Relaxed point defects in Hf5BN4 (I4/m)

Each is one defect in a periodic cell, named by the atoms that it adds and removes. Nearby atoms may have rearranged, and its site needn't be the most stable one. Unless it was free, the lattice is the bulk crystal's, which may come from another functional.

Si in place of one N atom (B8Hf40N31Si), relaxed in PBEsol:
80
Lattice="-7.2166 7.2166 0 7.2166 0 9.0795 14.4332 14.4332 18.1591" pbc="T T T"
N -1.463 4.333 2.302
Hf -5.033 7.927 2.285
N -2.172 6.487 4.54
Hf -0.005 7.23 4.546
Hf -2.89 8.653 4.539
Hf 1.441 2.88 4.557
N 0.737 5.044 4.604
N 4.345 1.437 6.806
Hf 3.605 3.607 6.803
Hf 0.718 5.042 6.823
N 2.882 5.781 6.811
B 0.009 7.219 6.81
Hf 2.183 7.927 6.796
Hf -0.71 9.394 6.811
N -1.463 11.549 6.78
N 6.471 2.147 9.081
Hf 5.688 4.28 9.081
Hf 2.889 5.777 9.081
N 5.012 6.505 9.081
N 2.2 7.909 9.081
Hf 4.32 8.657 9.081
Hf 1.454 9.969 9.081
Si 0.747 12.285 9.081
Hf 5.045 6.501 11.345
N 8.666 2.842 11.385
B 7.217 7.228 11.367
N 4.342 8.652 11.353
Hf 6.496 9.403 11.362
Hf 3.605 10.833 11.351
N 5.783 11.564 11.351
N 2.911 13.014 11.382
Hf 2.182 15.148 11.351
Hf 7.929 5.026 11.501
B 10.823 3.606 13.617
Hf 10.122 5.786 13.629
N 9.395 7.949 13.619
N 6.484 9.393 13.621
Hf 8.658 10.096 13.604
B 10.823 10.823 13.624
Hf 5.776 11.536 13.611
N 7.953 12.261 13.558
N 5.045 13.703 13.621
Hf 4.326 15.87 13.622
Hf 7.93 12.243 15.74
Hf 12.262 6.501 15.896
N 11.558 8.652 15.888
N 8.666 10.059 15.856
Hf 10.822 10.833 15.889
N 10.127 13.014 15.859
B 7.217 14.445 15.874
Hf 9.399 15.148 15.89
Hf 6.496 16.62 15.879
N 5.783 18.78 15.89
Hf 14.396 7.364 18.16
N 13.685 9.436 18.16
B 10.832 10.827 18.16
Hf 13.006 11.546 18.16
Hf 10.256 13.071 18.16
N 12.319 13.72 18.16
N 9.402 15.206 18.16
Hf 11.551 15.873 18.16
Hf 8.644 17.33 18.16
B 10.794 18.032 18.16
N 7.951 19.477 18.16
Hf 7.219 21.64 18.16
N 15.867 10.095 20.427
Hf 15.151 12.258 20.419
Hf 12.273 13.726 20.444
B 14.443 14.435 20.431
N 11.561 15.87 20.435
Hf 13.723 16.611 20.43
Hf 10.822 18.04 20.438
N 10.098 20.214 20.43
Hf 17.34 13.003 22.692
Hf 14.428 14.447 22.695
N 16.611 15.165 22.701
N 13.7 16.609 22.7
Hf 12.992 18.753 22.71
Hf 19.49 13.726 24.956
N 15.867 17.311 24.972
